Relaxed crystal structures

Ge2SiO6 (P-31m), relaxed in r2SCAN:
{"group": "P-31m", "cell": {"a": 4.679, "c": 4.062}, "sites": [["Si", "1a", 0, 0, 0], ["Ge", "2d", "1/3", "2/3", 0.5], ["O", "6k", 0.3254, 0, 0.2477]]}

GeNF (P213), relaxed in r2SCAN:
{"group": "P2_13", "cell": {"a": 5.155}, "sites": [["Ge", "4a", 0.1475, 0.1475, 0.1475], ["N", "4a", 0.6417, 0.6417, 0.6417], ["F", "4a", 0.3433, 0.3433, 0.3433]]}

ZrGe2O6 (C2), relaxed in r2SCAN:
{"group": "C2", "cell": {"a": 10.1, "b": 4.958, "c": 5.868, "beta": 92.88}, "sites": [["Zr", "2a", 0, 0.547, 0], ["Ge", "4c", 0.2392, 0.1952, 0.3403], ["O", "4c", 0.7265, 0.3465, 0.3916], ["O", "4c", 0.9107, 0.3054, 0.78], ["O", "4c", 0.8664, 0.7545, 0.1589]]}
